Relaxed crystal structures

K3PbF7 (Cm), relaxed in r2SCAN:
{"group": "Cm", "cell": {"a": 8.784, "b": 8.379, "c": 6.689, "beta": 127.53}, "sites": [["K", "2a", 0, 0, 0], ["K", "4b", -0.0024, 0.2678, 0.4344], ["Pb", "2a", 0.4537, 0, 0.885], ["F", "2a", 0.1708, 0, 0.5129], ["F", "2a", 0.307, 0, 0.043], ["F", "2a", 0.6282, 0, 0.7665], ["F", "4b", 0.1453, 0.3421, 0.1895], ["F", "4b", 0.3862, 0.2373, 0.735]]}

PbGeF8 (C2/m), relaxed in r2SCAN:
{"group": "C2/m", "cell": {"a": 9.886, "b": 5.698, "c": 4.905, "beta": 92.17}, "sites": [["Pb", "2a", 0, 0, 0], ["Ge", "2d", 0, 0.5, 0.5], ["F", "4i", 0.1691, 0, 0.81], ["F", "4i", 0.3594, 0, 0.2824], ["F", "8j", 0.0775, 0.2678, 0.2886]]}

PbSbF9 (C2/c), relaxed in r2SCAN:
{"group": "C2/c", "cell": {"a": 14.895, "b": 5.796, "c": 8.707, "beta": 69.22}, "sites": [["Pb", "4a", 0, 0, 0], ["Sb", "4c", 0.25, 0.25, 0], ["F", "4e", 0, 0.0056, 0.25], ["F", "8f", 0.133, 0.2109, -0.0558], ["F", "8f", -0.0707, 0.2888, 0.0339], ["F", "8f", 0.302, 0.4603, -0.1713], ["F", "8f", 0.1885, 0.4917, 0.1378]]}

PbSb2F12 (P-3), relaxed in r2SCAN:
{"group": "P-3", "cell": {"a": 5.403, "c": 9.59}, "sites": [["Pb", "1a", 0, 0, 0], ["Sb", "2d", "1/3", "2/3", 0.2758], ["F", "6g", 0.3533, 0.4001, 0.1452], ["F", "6g", 0.3145, 0.9554, 0.3717]]}

PbSb2F12 (Pa-3), relaxed in r2SCAN:
{"group": "Pa-3", "cell": {"a": 9.516}, "sites": [["Pb", "4a", 0, 0, 0], ["Sb", "8c", 0.3592, 0.3592, 0.3592], ["F", "24d", 0.4294, 0.5348, 0.2976], ["F", "24d", 0.3988, 0.3047, 0.1707]]}

Pb(AsF6)F3 (C2/c), relaxed in r2SCAN:
{"group": "C2/c", "cell": {"a": 13.895, "b": 5.716, "c": 8.645, "beta": 73.67}, "sites": [["Pb", "4a", 0, 0, 0], ["As", "4c", 0.25, 0.25, 0], ["F", "4e", 0, 0.0322, 0.25], ["F", "8f", 0.1421, 0.2088, -0.0802], ["F", "8f", -0.0721, 0.2937, 0.0149], ["F", "8f", 0.2835, 0.4981, -0.1127], ["F", "8f", 0.1767, 0.4115, 0.1541]]}

PbGeF6 (R-3m), relaxed in r2SCAN:
{"group": "R-3m", "cell": {"a": 7.178, "c": 6.875}, "sites": [["Ge", "3a", 0, 0, 0], ["Pb", "3b", 0, 0, 0.5], ["F", "18h", 0.1158, -0.1158, 0.1576]]}

PbTiF6 (R-3m), relaxed in r2SCAN:
{"group": "R-3m", "cell": {"a": 7.214, "c": 7.045}, "sites": [["Ti", "3a", 0, 0, 0], ["Pb", "3b", 0, 0, 0.5], ["F", "18h", 0.1191, -0.1191, 0.1605]]}

PbGeF8 (R-3), relaxed in r2SCAN:
{"group": "R-3", "cell": {"a": 6.271, "c": 10.631}, "sites": [["Pb", "3a", 0, 0, 0], ["Ge", "3b", 0, 0, 0.5], ["F", "6c", 0, 0, 0.183], ["F", "18f", 0.2585, 0.4061, 0.0665]]}

PbGeF8 (R-3), relaxed in r2SCAN:
{"group": "R-3", "cell": {"a": 10.147, "c": 14.22}, "sites": [["Pb", "9d", 0.5, 0, 0.5], ["Ge", "9e", 0.5, 0, 0], ["F", "18f", 0.1666, 0.1815, 0.2582], ["F", "18f", 0.315, -0.0167, 0.2562], ["F", "18f", 0.4973, 0.3194, 0.244], ["F", "18f", 0.0275, 0.1971, 0.4029]]}
